Relaxed point defects in Y3Mg3N (Fd-3m)

Each is one defect in a periodic cell, named by the atoms that it adds and removes. Nearby atoms may have rearranged, and its site needn't be the most stable one. Unless it was free, the lattice is the bulk crystal's, which may come from another functional.

One N vacancy (Mg24N7Y24), relaxed in r2SCAN:
55
Lattice="6.801 0 6.801 0 -6.801 -6.801 27.2041 0 0" pbc="T T T"
Mg 2.799 -6.187 -6.18
Y 19.642 -5.111 -5.105
Y 24.54 -5.144 -5.068
Mg 14.22 -6.183 -3.998
Mg 27.817 -6.188 -4.021
Mg 2.788 -4.013 -4.002
Mg 17.016 -6.8 -3.418
N 6.801 -3.401 -3.401
N 20.403 -3.401 -3.401
Mg 27.203 -3.414 -3.383
Mg 24.409 -2.795 -2.781
Y 8.494 -5.108 -2.648
Y 22.098 -5.106 -2.639
Y 11.778 -6 -1.818
Y 7.602 -1.824 -1.818
Y 25.514 -6.04 -1.696
Y 5.069 -4.182 -1.658
Y 18.746 -4.137 -1.733
Y 2.619 -1.732 -1.658
Y 15.437 -4.966 -0.823
Y 28.889 -5.116 -0.741
Mg 12.988 -2.799 -0.621
Mg 26.587 -2.784 -0.609
Mg 24.42 -0.617 -0.609
Mg 6.809 -6.793 -0.014
Mg 10.202 -3.401 0
N 17.011 -3.393 -0.007
Mg 23.804 -3.401 0
N 30.597 -3.409 0.007
Mg 13.594 -0.008 0.014
N 20.403 0 0
Mg 23.187 -6.184 0.609
Mg 7.415 -4.002 0.621
Mg 21.021 -4.017 0.609
Y 18.718 -1.685 0.741
Y 4.966 -1.835 0.823
Y 17.784 -5.069 1.658
Y 28.861 -2.664 1.733
Y 15.334 -2.619 1.658
Y 22.093 -0.761 1.696
Y 12.801 -4.977 1.818
Y 8.625 -0.801 1.818
Y 11.909 -1.693 2.648
Y 25.509 -1.695 2.639
Mg 23.198 -4.006 2.781
Mg 20.404 -3.387 3.383
N 10.202 0 3.401
N 23.804 0 3.401
Mg 30.591 -0.001 3.418
Mg 17.615 -2.788 4.002
Mg 6.183 -0.618 3.998
Mg 19.79 -0.613 4.021
Y 23.067 -1.657 5.068
Y 27.965 -1.69 5.105
Mg 17.604 -0.614 6.18
